Relaxed surfaces of Y2IrTe (R-3m)

Miller indices refer to the conventional cell with roughly a = 4.2 Å, c = 20.7 Å. A slab's termination, or an adsorbate's site, needn't be the most stable one. Unless it was free, the lattice is the bulk crystal's, which may come from another functional.

A (10-14) slab (5 Ir, 5 Te and 10 Y atoms), relaxed in r2SCAN+rVV10:
20
Lattice="4.108 0 0 0 8.5949 0 0 0 27.5002" pbc="T T F"
Te 2.054 2.38 7.562
Ir 2.054 6.642 7.762
Y 0 4.795 7.876
Y 0 8.592 8.142
Y 2.054 6.698 10.522
Ir 0 0.022 10.81
Te 0 4.301 10.815
Y 2.054 1.895 10.872
Y 0 0.089 13.614
Ir 2.054 1.963 13.75
Te 2.054 6.261 13.75
Y 0 3.838 13.886
Y 2.054 2.032 16.629
Ir 0 3.905 16.69
Te 0 8.22 16.685
Y 2.054 5.824 16.979
Y 0 3.93 19.358
Y 0 7.727 19.624
Ir 2.054 5.88 19.738
Te 2.054 1.547 19.938

A (0001) slab (4 Ir, 4 Te and 8 Y atoms), relaxed in r2SCAN+rVV10:
16
Lattice="4.108 0 0 0 7.1152 0 0 0 29.6349" pbc="T T F"
Te 0 0.063 7.741
Y 2.054 6.167 9.707
Y 0 2.228 9.876
Ir 0 4.782 11.111
Ir 2.054 1.198 11.381
Y 2.054 3.7 12.639
Y 0 6.995 12.825
Te 0 2.402 14.703
Te 2.054 5.899 14.932
Y 2.054 1.306 16.81
Y 0 4.601 16.996
Ir 0 7.103 18.254
Ir 2.054 3.519 18.523
Y 2.054 6.073 19.759
Y 0 2.134 19.928
Te 2.054 1.123 21.894

A (10-17) slab (7 Ir, 7 Te and 14 Y atoms), relaxed in r2SCAN+rVV10 with the first 12 atoms held:
28
Lattice="4.108 0 0 -2.054 10.9672 0 0 0 30.7653" pbc="T T F"
Y 2.054 4.76 12.3
Ir 0 2.889 12.653
Y 2.054 1.018 13.005
Te 2.054 9.719 13.815
Y 0 7.453 14.625
Ir 2.054 5.582 14.978
Y 0 3.71 15.33
Te 2.054 1.445 16.14
Y 2.054 10.146 16.95
Ir 0 8.274 17.303
Y 2.054 6.403 17.656
Te 0 4.137 18.465
Y 0 10.242 7.85
Ir 2.054 8.441 7.977
Y 0 6.666 8.6
Te 2.054 4.322 8.881
Y 0 2.165 9.982
Ir 2.054 0.29 10.299
Y 2.054 9.349 10.61
Te 0 7.058 11.547
Y 2.054 1.906 19.339
Ir 2.054 10.906 19.574
Y 0 9.043 20.169
Te 2.054 6.78 20.909
Y 0 4.487 21.408
Ir 2.054 2.752 21.978
Y 0 0.759 22.156
Te 0 9.829 23.161

A (11-26) slab (7 Ir, 7 Te and 14 Y atoms), relaxed in r2SCAN+rVV10:
28
Lattice="7.1152 0 0 2.3717 8.2612 0 0 0 27.474" pbc="T T F"
Y 7.435 4.818 7.964
Te 1.267 1.994 8.173
Ir 2.453 6.134 8.44
Y 4.694 7.579 9.378
Y 3.438 3.856 9.583
Te 4.817 1.007 9.954
Ir 5.888 5.197 10.097
Y 8.325 6.458 10.881
Y 7.108 2.86 11.131
Te 1.178 0.04 12.019
Ir 2.301 4.097 12.117
Y 4.745 5.41 12.71
Y 3.685 1.813 12.823
Ir 5.929 3.154 13.737
Te 7.115 7.285 13.737
Y 8.173 4.496 14.651
Y 7.114 0.899 14.764
Ir 2.442 2.212 15.357
Te 3.566 6.269 15.455
Y 4.751 3.449 16.343
Y 5.905 8.112 16.593
Ir 5.971 1.111 17.377
Te 7.042 5.302 17.52
Y 1.306 2.453 17.891
Y 2.421 6.991 18.096
Ir 2.29 0.175 19.034
Te 3.476 4.315 19.301
Y 4.423 1.491 19.51

A (10-17) slab (14 Ir, 14 Te and 28 Y atoms), relaxed in r2SCAN+rVV10 with the first 26 atoms held:
56
Lattice="4.108 0 0 0 21.9345 0 0 0 31.5751" pbc="T T F"
Te 2.054 1.445 12.3
Te 0 12.412 12.3
Y 2.054 10.146 13.11
Y 0 21.113 13.11
Ir 0 8.274 13.463
Ir 2.054 19.242 13.463
Y 2.054 6.403 13.815
Y 0 17.37 13.815
Te 0 4.137 14.625
Te 2.054 15.104 14.625
Y 2.054 1.871 15.435
Y 0 12.839 15.435
Ir 0 0 15.788
Ir 2.054 10.967 15.788
Y 0 9.096 16.14
Y 2.054 20.063 16.14
Te 2.054 6.83 16.95
Te 0 17.797 16.95
Y 0 4.564 17.76
Y 2.054 15.531 17.76
Ir 2.054 2.693 18.113
Ir 0 13.66 18.113
Y 0 0.821 18.465
Y 2.054 11.789 18.465
Te 0 9.523 19.275
Te 2.054 20.49 19.275
Te 0 6.711 7.587
Y 2.054 4.819 8.609
Y 0 15.64 8.655
Ir 0 2.822 8.786
Ir 2.054 13.838 8.773
Y 2.054 1.087 9.358
Y 0 12.044 9.359
Te 0 20.671 9.671
Te 2.054 9.755 9.86
Y 0 7.502 10.584
Y 2.054 18.511 10.798
Ir 0 16.632 11.115
Ir 2.054 5.643 11.187
Y 0 3.678 11.42
Y 2.054 14.713 11.415
Y 2.054 7.222 20.16
Y 0 18.256 20.155
Ir 2.054 16.291 20.388
Ir 0 5.302 20.46
Y 2.054 3.424 20.778
Y 0 14.432 20.991
Te 2.054 12.18 21.715
Te 0 1.263 21.904
Y 0 9.89 22.216
Y 2.054 20.847 22.217
Ir 2.054 8.096 22.802
Ir 0 19.113 22.789
Y 0 6.294 22.92
Y 2.054 17.115 22.966
Te 0 15.224 23.988

A (2 1 -3 13) slab (20 Ir, 20 Te and 40 Y atoms), relaxed in r2SCAN+rVV10 with the first 30 atoms held:
80
Lattice="10.8686 0 0 -4.658 18.4742 0 0 0 25.7337" pbc="T T F"
Y 0 4.405 11.231
Y -2.329 13.643 11.231
Te 1.553 1.65 11.302
Te -0.776 10.887 11.302
Y 0.776 8.131 11.372
Y -1.553 17.368 11.372
Ir 2.329 5.844 11.823
Ir 0 15.081 11.823
Te 5.434 0.802 12.345
Y 3.882 3.557 12.275
Te 3.105 10.039 12.345
Y 1.553 12.794 12.275
Y 4.658 7.283 12.416
Y 2.329 16.52 12.416
Ir 6.211 4.996 12.867
Ir 3.882 14.233 12.867
Y 7.763 2.709 13.318
Y 5.434 11.946 13.318
Te 6.987 9.191 13.389
Te 4.658 18.428 13.389
Y 8.54 6.435 13.459
Y 6.211 15.672 13.459
Ir -0.776 4.148 13.91
Ir -3.105 13.385 13.91
Y 0.776 1.861 14.362
Te 0 8.342 14.432
Y -1.553 11.098 14.362
Te -2.329 17.579 14.432
Y 1.553 5.587 14.502
Y -0.776 14.824 14.502
Ir -4.489 18.299 7.696
Te 0.83 4.229 7.96
Te -1.457 13.424 8.013
Y -2.937 16.241 8.322
Y 2.127 1.376 8.394
Y -0.539 6.852 8.367
Y 0.198 10.817 8.538
Ir 1.553 8.47 8.705
Ir -0.664 17.677 8.743
Te 4.71 3.276 8.96
Te 2.51 12.585 8.955
Y 3.089 6.011 9.259
Y 0.755 15.303 9.253
Y 6.249 0.551 9.519
Y 3.941 9.729 9.496
Ir 5.436 7.506 9.711
Ir 3.098 16.765 9.687
Te 8.581 2.48 10.1
Te 6.256 11.696 10.096
Y 6.939 5.132 10.235
Y 5.479 18.213 10.216
Y 4.619 14.438 10.281
Y 7.632 8.905 10.466
Ir -1.625 6.687 10.762
Ir -3.908 15.869 10.833
Ir 3.131 3.36 14.9
Ir 0.848 12.542 14.971
Y 2.461 10.324 15.267
Y 4.613 1.016 15.518
Y 5.473 4.791 15.452
Y 3.154 14.097 15.498
Te 3.836 7.533 15.638
Te 1.512 16.749 15.633
Ir 6.994 2.464 16.047
Ir 4.656 11.723 16.023
Y 8.501 0.204 16.214
Y 6.152 9.501 16.237
Y 9.337 3.926 16.48
Y 7.004 13.218 16.475
Te 7.582 6.644 16.779
Te 5.383 15.954 16.774
Ir -0.113 1.552 16.991
Ir -2.329 10.759 17.029
Y -0.974 8.413 17.196
Y -2.903 17.853 17.339
Y 2.161 2.989 17.411
Y -0.237 12.377 17.366
Te 0.681 5.805 17.721
Te -1.607 15 17.774
Ir 3.712 0.93 18.038

A (12-38) slab (9 Ir, 9 Te and 18 Y atoms), relaxed in r2SCAN+rVV10:
36
Lattice="8.5949 0 0 -3.9268 10.1345 0 0 0 27.0554" pbc="T T F"
Y 4.709 1.601 8.123
Te -1.62 10.063 8.556
Ir 6.619 0.048 8.792
Y 2.676 5.044 9.167
Te 0.261 3.399 9.682
Ir 4.75 3.538 9.871
Y 4.618 8.526 10.038
Y 0.802 8.746 10.2
Te -1.639 6.765 10.939
Y 6.622 1.618 11.031
Ir 2.702 6.888 11.13
Y 2.752 1.984 11.152
Y 4.571 5.127 12.214
Y 0.761 5.209 12.291
Te 0.425 0.152 12.388
Ir 4.58 0.255 12.456
Ir 2.705 3.546 13.528
Te 7.002 3.546 13.528
Y 2.579 8.658 13.483
Y -1.096 8.568 13.573
Ir 0.829 6.837 14.599
Te 4.984 6.939 14.667
Y 4.648 1.883 14.764
Y 0.839 1.964 14.841
Ir 2.707 0.204 15.925
Y 2.658 5.107 15.903
Y -1.213 5.474 16.024
Te 7.048 0.326 16.117
Y 0.681 8.48 16.856
Y -3.136 8.699 17.017
Ir 0.659 3.553 17.185
Te 5.148 3.692 17.373
Y 2.733 2.047 17.889
Ir -1.21 7.044 18.263
Te 3.103 7.163 18.499
Y 0.7 5.49 18.933

A (2 1 -3 13) slab (10 Ir, 10 Te and 20 Y atoms), relaxed in r2SCAN+rVV10 with the first 16 atoms held:
40
Lattice="9.5262 0 0 2.6572 10.5388 0 0 0 25.2824" pbc="T T F"
Y 7.695 7.667 10.78
Te 10.746 8.499 10.85
Y 4.272 9.331 10.921
Ir 6.869 10.278 11.372
Y 6.809 0.685 11.823
Te 9.861 1.517 11.894
Y 3.386 2.349 11.964
Ir 5.983 3.295 12.416
Y 8.58 4.242 12.867
Te 2.106 5.073 12.937
Y 5.157 5.905 13.008
Ir 7.755 6.852 13.459
Y 10.352 7.798 13.91
Te 3.877 8.63 13.981
Y 6.929 9.462 14.051
Ir 9.526 10.408 14.502
Te 8.199 8.5 7.501
Y 5.266 7.791 7.901
Y 11.122 9.457 8.093
Ir 4.181 10.194 8.248
Te 7.257 1.577 8.509
Y 4.233 0.538 8.821
Y 0.844 2.272 9.058
Ir 3.373 3.176 9.261
Te 9.042 5.011 9.622
Y 6.016 4.122 9.821
Y 2.548 5.638 10.008
Ir 5.092 6.694 10.296
Y 6.009 2.562 15.031
Y 9.483 0.768 15.089
Te 2.999 1.632 15.166
Ir 8.65 3.449 15.581
Y 1.685 4.351 15.773
Y 7.783 6.078 16.043
Te 4.724 5.155 16.304
Ir 10.476 6.842 16.53
Y 3.565 8.128 16.89
Y 9.701 9.414 17.009
Te 6.658 8.731 17.256
Ir 12.09 10.401 17.612

A (1 0 -1 10) slab (7 Ir, 7 Te and 14 Y atoms), relaxed in r2SCAN+rVV10:
28
Lattice="4.108 0 0 0 13.8564 0 0 0 27.6648" pbc="T T F"
Y 0 8.12 7.887
Ir 2.054 6.371 8.306
Te 0 12.992 8.274
Y 0 4.705 9.18
Y 2.054 11.316 9.642
Te 2.054 2.484 9.938
Ir 0 9.446 10.183
Y 2.054 7.642 10.787
Y 0 0.394 11.122
Te 0 5.544 12.053
Ir 2.054 12.613 12.116
Y 0 10.726 12.679
Y 2.054 3.329 12.996
Ir 0 1.678 13.832
Te 2.054 8.606 13.832
Y 2.054 0.027 14.669
Y 0 6.485 14.986
Ir 2.054 4.599 15.549
Te 0 11.668 15.612
Y 0 2.961 16.543
Y 2.054 9.57 16.878
Ir 0 7.766 17.482
Te 2.054 0.872 17.727
Y 2.054 5.896 18.023
Y 0 12.506 18.484
Te 0 4.22 19.391
Ir 2.054 10.841 19.359
Y 0 9.092 19.778

A (11-29) slab (7 Ir, 7 Te and 14 Y atoms), relaxed in r2SCAN+rVV10 with the first 10 atoms held:
28
Lattice="7.1152 0 0 -1.1859 9.4521 0 0 0 25.6164" pbc="T T F"
Te 0 8.153 10.958
Y 1.186 5.226 11.15
Ir 2.372 2.757 11.736
Y 3.558 0.288 12.323
Te 3.558 6.814 12.515
Y 4.743 3.887 12.708
Ir 5.929 1.418 13.294
Y 5.929 8.401 13.88
Te 0 5.475 14.073
Y 1.186 2.548 14.265
Te 1.317 1.286 7.6
Y 0.216 4.13 7.915
Y 1.35 7.941 8.341
Ir 2.396 5.469 8.583
Te 4.876 0 9.26
Y 3.511 2.868 9.282
Y 4.676 6.506 9.752
Ir 5.897 4.088 10.125
Y 0.03 1.655 10.688
Ir 2.459 0.118 14.805
Y 2.299 6.987 15.457
Te 3.591 4.138 15.74
Y 4.907 1.284 15.791
Ir 4.665 8.148 16.394
Y 6.198 5.72 16.89
Y -0.104 9.203 17.139
Te 0.053 2.713 17.358
Ir 1.159 6.967 17.855

A (1 2 -3 11) slab (10 Ir, 10 Te and 20 Y atoms), relaxed in r2SCAN+rVV10 with the first 13 atoms held:
40
Lattice="9.5262 0 0 4.4287 9.9254 0 0 0 26.5902" pbc="T T F"
Te 8.975 0.246 11.633
Y 3.386 3.59 12.081
Ir 6.869 7.136 12.187
Y 5.923 0.757 12.293
Te 9.861 4.101 12.741
Y 4.272 7.445 13.189
Ir 3.326 1.066 13.295
Y 6.809 4.613 13.401
Te 10.746 7.957 13.849
Y 0.729 1.375 14.297
Ir 4.212 4.922 14.403
Y 7.695 8.468 14.509
Te 7.203 1.887 14.957
Y 8.417 7.865 7.971
Te 5.476 8.424 8.079
Ir 8.628 5.477 8.843
Y 4.904 1.927 8.977
Te 1.989 2.51 9.258
Y 12.194 8.848 9.252
Y 6.101 5.844 9.906
Ir 9.59 9.357 9.868
Y 8.622 3.063 10.238
Te 2.988 6.217 10.484
Y 6.938 9.69 10.895
Ir 5.992 3.253 11.025
Y 9.459 6.792 11.127
Y 11.186 5.428 15.499
Ir 5.065 8.75 15.497
Y 4.138 2.338 15.744
Te 8.172 5.656 16.164
Y 11.918 9.193 16.495
Ir 1.506 2.858 16.614
Y 5.14 6.124 16.665
Te 8.886 9.551 17.294
Y 1.454 0.315 17.645
Y 8.333 2.678 17.621
Ir 12.261 6.703 17.788
Te 5.487 3.567 18.521
Y 2.629 4.314 18.599
Ir 8.534 0.285 18.698

A (11-29) slab (14 Ir, 14 Te and 28 Y atoms), relaxed in r2SCAN+rVV10 with the first 22 atoms held:
56
Lattice="9.5262 0 0 1.7715 14.1197 0 0 0 26.2026" pbc="T T F"
Y 5.157 6.524 11.351
Y 6.043 13.584 11.351
Te 2.106 5.712 11.544
Te 2.992 12.771 11.544
Y 8.58 4.899 11.736
Y 9.466 11.959 11.736
Ir 5.983 4.03 12.323
Ir 6.869 11.09 12.323
Y 3.386 3.161 12.909
Y 4.272 10.221 12.909
Te 0.334 2.348 13.101
Te 1.22 9.408 13.101
Y 6.809 1.536 13.294
Y 7.695 8.596 13.294
Ir 4.212 0.667 13.88
Ir 5.098 7.727 13.88
Y 2.5 6.857 14.466
Y 3.386 13.917 14.466
Te 8.975 6.045 14.659
Te 9.861 13.105 14.659
Y 5.923 5.233 14.851
Y 6.809 12.293 14.851
Ir 11.149 14.105 7.743
Te 4.66 5.296 8.2
Te 5.716 12.435 8.26
Y 7.622 6.001 8.528
Y 8.769 13.165 8.469
Y 2.594 11.885 8.73
Y 1.748 4.396 8.934
Ir 8.683 3.677 9.137
Ir 9.525 10.671 9.226
Te 3.815 9.072 9.823
Y 6.83 9.991 9.845
Te 2.976 1.924 9.888
Y 5.966 2.944 9.863
Y 9.445 1.095 10.15
Y 10.362 8.383 10.34
Ir 7.775 7.446 10.726
Ir 6.813 0.406 10.811
Ir 4.268 11.351 15.391
Ir 3.305 4.31 15.477
Y 0.719 3.374 15.862
Y 1.636 10.661 16.053
Y 5.115 8.812 16.34
Te 8.105 9.832 16.315
Y 4.251 1.766 16.358
Te 7.266 2.684 16.379
Ir 1.555 1.086 16.977
Ir 2.398 8.08 17.066
Y 9.333 7.361 17.269
Y 10.258 13.991 17.473
Y 3.459 5.755 17.675
Y 4.084 12.711 17.733
Te 7.136 13.442 17.943
Te 6.42 6.461 18.002
Ir 1.703 11.771 18.46

A (01-13) slab (10 Ir, 10 Te and 20 Y atoms), relaxed in r2SCAN+rVV10 with the first 17 atoms held:
40
Lattice="4.108 0 0 2.054 24.0054 0 0 0 27.247" pbc="T T F"
Ir 2.054 20.842 11.499
Y 2.054 10.978 11.899
Te 2.054 0.574 12.03
Y 4.108 14.175 12.161
Ir 4.108 4.311 12.561
Y 2.054 18.453 12.961
Te 2.054 8.048 13.092
Y 4.108 21.649 13.224
Ir 4.108 11.786 13.624
Y 4.108 1.922 14.023
Te 2.054 15.523 14.155
Y 2.054 5.119 14.286
Ir 4.108 19.26 14.686
Y 4.108 9.397 15.086
Te 2.054 22.998 15.217
Y 2.054 12.593 15.348
Ir 2.054 2.729 15.748
Y 4.108 5.737 8.122
Te 4.108 2.737 8.498
Y 4.108 12.057 9.093
Te 4.108 8.902 9.163
Ir 2.054 6.806 9.438
Y 2.054 23.902 9.763
Y 4.108 19.634 10.146
Ir 2.054 13.192 10.322
Ir 4.108 22.349 10.453
Y 2.054 3.83 10.668
Te 4.108 16.84 10.84
Y 4.108 6.686 11.386
Y 4.108 16.879 16.057
Te 4.108 6.607 16.393
Y 2.054 20.019 16.495
Ir 2.054 10.16 16.871
Y 2.054 0.284 16.984
Y 4.108 3.74 17.129
Te 4.108 14.115 17.47
Ir 2.054 17.606 17.928
Y 4.108 11.278 18.111
Te 4.108 21.569 18.497
Y 4.108 18.674 19.212

A (01-15) slab (12 Ir, 12 Te and 24 Y atoms), relaxed in r2SCAN+rVV10 with the first 22 atoms held:
48
Lattice="8.2159 0 0 2.054 9.3021 0 0 0 31.7472" pbc="T T F"
Y 2.054 7.427 12.255
Y 6.162 7.427 12.255
Ir 2.054 4.767 13.132
Ir 6.162 4.767 13.132
Y 2.054 2.107 14.01
Y 6.162 2.107 14.01
Te 4.108 8.284 14.503
Te 8.216 8.284 14.503
Y 4.108 5.159 14.996
Y 8.216 5.159 14.996
Ir 4.108 2.499 15.874
Ir 8.216 2.499 15.874
Y 2.054 9.141 16.751
Y 6.162 9.141 16.751
Te 2.054 6.016 17.244
Te 6.162 6.016 17.244
Y 2.054 2.891 17.737
Y 6.162 2.891 17.737
Ir 2.054 0.231 18.615
Ir 6.162 0.231 18.615
Y 4.108 6.874 19.493
Y 8.216 6.874 19.493
Ir 2.045 9.255 7.72
Y 6.148 6.413 8.716
Y 2.065 6.758 8.719
Te 6.156 3.467 8.848
Te 2.047 3.627 8.854
Y 6.387 0.464 9.513
Y 1.815 0.553 9.464
Ir 4.191 7.122 10.377
Ir 8.133 7.08 10.381
Y 4.096 4.373 11.149
Y 8.223 4.388 11.145
Te 4.098 1.246 11.692
Te 8.218 1.267 11.798
Te 4.106 3.731 19.949
Te 8.226 3.752 20.055
Y 4.101 0.61 20.602
Y 8.228 0.625 20.598
Ir 1.97 7.178 21.37
Ir 6.244 7.221 21.367
Y 5.937 4.534 22.234
Y 2.293 4.445 22.283
Te 2.061 1.371 22.894
Te 6.168 1.532 22.899
Y 4.097 7.542 23.028
Y 8.23 7.887 23.031
Ir 4.116 5.045 24.028
